Computed properties of Na2Li2CaP2 (R-3m)

Na2Li2CaP2 was derived from Na2Li2SrP2 (R-3m; itself a constructed crystal) by replacing Sr by Ca.

The geometry is from r2SCAN (500 eV cutoff) under symmetry constraints. Single-point runs followed with the hybrid DD-RSH-CAM+SOC. Values from the hybrid HSE06 and PBEsol follow a separate relaxation.

Computing times, on virtual CPUs of a shared AMD EPYC server
Method | k-points | One run
r2SCAN | 6×6×6 | 20 s on 1 CPU
PBEsol | 6×6×6 | 14 s on 1 CPU
r2SCAN+D3(BJ)-ATM | 6×6×6 | 10 s on 1 CPU
DD-RSH-CAM+SOC | 4×4×4 | 2.5 min on 2 CPUs
HSE06 | 4×4×4 | 34 s on 1 CPU
One run is the wall time to compute the 7-atom cell from scratch, at fixed geometry with those k-points, plus any analysis of its bands, orbitals and charges, which differs between methods. One run of DD-RSH-CAM+SOC leaves out the run for its permittivity. Semilocal runs correct the energies, forces and stresses of HSE06 for a coarse k-mesh, and a single run's time leaves them out.

The formation energy's elemental references include orthorhombic P. DD-RSH-CAM is a range-separated dielectric-dependent hybrid on PBE, with full exact exchange at short range and a share 1/ε∞ at long range. Its range is here the published mean, and isn't fitted. By the cell's electronic permittivity in r2SCAN, 1/ε∞ is 15.3%. The HSE06 k-mesh is coarse, which can put its gap about 0.05 eV off.

The crystal is trigonal (R-3m). Its primitive cell in extended XYZ format, in Å:
7
Lattice="4.3897 0 0 -2.1948 -3.8016 0 0 2.5344 -8.1767" pbc="T T T"
Li 2.195 1.267 -6.422
Li 0 -2.534 -1.754
Na 2.195 -1.267 -4.888
Na 0 0 -3.289
P 2.195 -1.267 -1.796
P 0 0 -6.381
Ca 0 0 0

Property | r2SCAN | HSE06 | PBEsol | DD-RSH-CAM+SOC
Band gap (eV) | 1.64 | 1.89 | 1.18 | 2.14
Formation energy (eV/atom) | −0.821 | −0.760 | −0.691 | n/a
Volume per atom (Å³) | 19.49 | 19.46 | 19.15 | n/a
Mean static permittivity | 14.0 | n/a | 15.9 | n/a
Bulk modulus (GPa) | n/a | 39 | 38 | n/a
Harmonic-mean electron mass (m_e) | 0.462 | 0.431 | 0.447 | n/a
Mean electronic permittivity | 6.52 | n/a | 7.80 | n/a
Shear modulus (GPa) | n/a | 31 | 29 | n/a

In r2SCAN the gap is indirect; the valence edge is mainly P p; the conduction edge is mainly Na s and Ca s.

At 0 K, r2SCAN finds no imaginary vibration at the zone centre.